Relaxed structures from a DFT study of the aqueous equilibrium [GeF3(OH)2]⁻ + H2O ⇌ [GeF3(OH)3]²⁻ + H⁺

They can include metastable forms and fragments. Learned potentials proposed many of the starting structures.

A dissolved species (3 F, 1 Ge, 3 H and 3 O atoms, charge -2, singlet), relaxed in B3LYP-D4 in a continuum of water:
10
pbc="F F F"
Ge -0.12 0.146 -0.234
F -0.144 1.058 -1.871
F -1.391 1.371 0.404
F 1.26 -0.938 -0.942
O 1.203 1.311 0.428
O -0.185 -0.863 1.361
O -1.446 -0.959 -0.963
H 2.058 0.969 0.128
H 0.452 -0.481 1.981
H -1.688 -1.614 -0.292

A dissolved species (3 F, 1 Ge, 3 H and 3 O atoms, charge -2, singlet), relaxed in B3LYP-D4 in a continuum of water:
10
pbc="F F F"
Ge 0.292 -0.042 -0.264
F -0.267 -1.377 -1.475
F 1.955 -0.9 -0.23
F 0.912 0.91 -1.753
O -1.418 0.74 -0.412
O 0.921 1.375 0.797
O -0.184 -1.113 1.215
H -1.932 0.205 -1.034
H 0.825 1.109 1.723
H -1.104 -0.908 1.433

A dissolved species (3 F, 1 Ge, 3 H and 3 O atoms, charge -2, singlet), relaxed in B3LYP-D4 in a continuum of water:
10
pbc="F F F"
Ge 0.064 -0.126 -0.453
F -1.102 0.159 -1.89
F 0.315 -1.859 -1.116
F 1.453 0.421 -1.586
O -1.326 -0.836 0.609
O 1.381 -0.386 0.874
O -0.285 1.656 0.063
H -1.75 -0.092 1.06
H 0.945 -0.798 1.634
H 0.304 1.861 0.804

A dissolved species with 12 outer waters (3 F, 1 Ge, 27 H and 15 O atoms, charge -2, singlet), relaxed in B3LYP-D4 in a continuum of water:
46
pbc="F F F"
Ge -0.304 0.125 0.686
F 0.542 0.268 -0.978
F -1.469 1.505 0.168
F 0.914 -1.245 1.146
O 0.914 1.393 1.338
O -1.188 -0.004 2.316
O -1.419 -1.148 -0.152
H 1.657 1.526 0.707
H -0.596 -0.321 3.031
H -1.974 -1.584 0.519
O -3.105 -1.861 2.202
H -2.45 -1.121 2.338
H -3.951 -1.42 2.037
O 0.002 3.772 2.233
H 0.333 2.9 1.888
H 0.772 4.174 2.661
O 3.195 1.833 -0.249
H 3.943 1.896 0.363
H 3.388 1.038 -0.805
O -3.153 -0.783 -2.186
H -3.975 -1.245 -1.963
H -2.545 -0.91 -1.405
O 3.636 -0.356 -1.861
H 3.151 -1.153 -1.518
H 4.563 -0.628 -1.92
O 2.233 0.967 3.616
H 2.202 1.806 4.098
H 1.734 1.138 2.765
O 0.426 -0.876 4.49
H 1.122 -0.2 4.293
H 0.005 -0.572 5.308
O -0.237 -2.823 -1.995
H -0.467 -2.352 -2.826
H -0.659 -2.267 -1.293
O 2.25 -2.466 -0.844
H 1.453 -2.648 -1.398
H 1.852 -2.031 -0.056
O -1.224 -1.273 -4.152
H -0.77 -0.41 -4.002
H -2.027 -1.188 -3.593
O -2.611 1.949 -2.239
H -2.984 1.046 -2.338
H -2.192 1.899 -1.35
O -0.154 1.199 -3.398
H -1.023 1.582 -3.141
H 0.189 0.871 -2.537
